Relaxed point defects in Fe7Mn3Ge6 (P-62m)

Each is one defect in a periodic cell, named by the atoms that it adds and removes. Nearby atoms may have rearranged, and its site needn't be the most stable one. Unless it was free, the lattice is the bulk crystal's, which may come from another functional.

One interstitial H atom (Fe21Ge18HMn9, net moment 80 μB), relaxed in r2SCAN with the lattice free:
49
Lattice="3.5733 -6.1891 -4.8185 -7.1466 0 -4.8185 0 0 -14.4556" pbc="T T T"
Mn -2.705 -4.691 -21.707
Ge -2.127 -3.69 -19.296
Fe 0.002 -4.131 -18.067
Fe -3.574 -2.067 -18.067
Mn -2.707 -4.693 -16.879
Ge 2.17 -3.761 -16.879
Ge -1.408 -2.445 -16.899
Ge -4.337 -0.004 -16.879
Fe 0 -4.123 -15.698
Fe -3.566 -2.064 -15.698
Fe 2.837 -4.916 -14.468
Ge -2.126 -3.687 -14.475
Ge 1.452 -2.517 -14.465
Fe -0.745 -1.295 -14.474
Fe -5.671 -0.004 -14.468
Ge -2.901 -0.004 -14.465
Fe 0.001 -4.129 -13.249
Fe -3.571 -2.066 -13.249
Mn -2.701 -4.683 -12.067
Ge 2.17 -3.761 -12.056
Ge -1.404 -2.436 -12.061
Mn 0.868 -1.506 -12.07
Ge -4.338 -0.004 -12.056
Mn -1.734 -0.004 -12.07
Fe -0.005 -4.134 -10.879
Fe -3.573 -2.074 -10.879
Ge 1.446 -2.507 -9.658
Ge -2.889 -0.004 -9.658
Fe 2.838 -4.918 -9.645
Ge -2.121 -3.68 -9.647
Fe -0.737 -1.281 -9.65
Fe -5.674 -0.004 -9.645
Fe -0.001 -4.13 -8.43
Fe -3.572 -2.068 -8.43
Ge 2.165 -3.752 -7.262
Ge -4.327 -0.004 -7.262
Ge -1.403 -2.436 -7.238
Mn 0.867 -1.504 -7.242
Mn -1.731 -0.004 -7.242
Fe 0.007 -4.133 -6.061
Fe -3.578 -2.063 -6.061
Fe 2.829 -4.902 -4.837
Ge 1.448 -2.51 -4.838
Fe -0.735 -1.279 -4.827
Fe -5.655 -0.004 -4.837
Ge -2.893 -0.004 -4.838
Mn 0.872 -1.513 -2.43
Mn -1.742 -0.004 -2.43
H 0.001 -0.004 -1.198
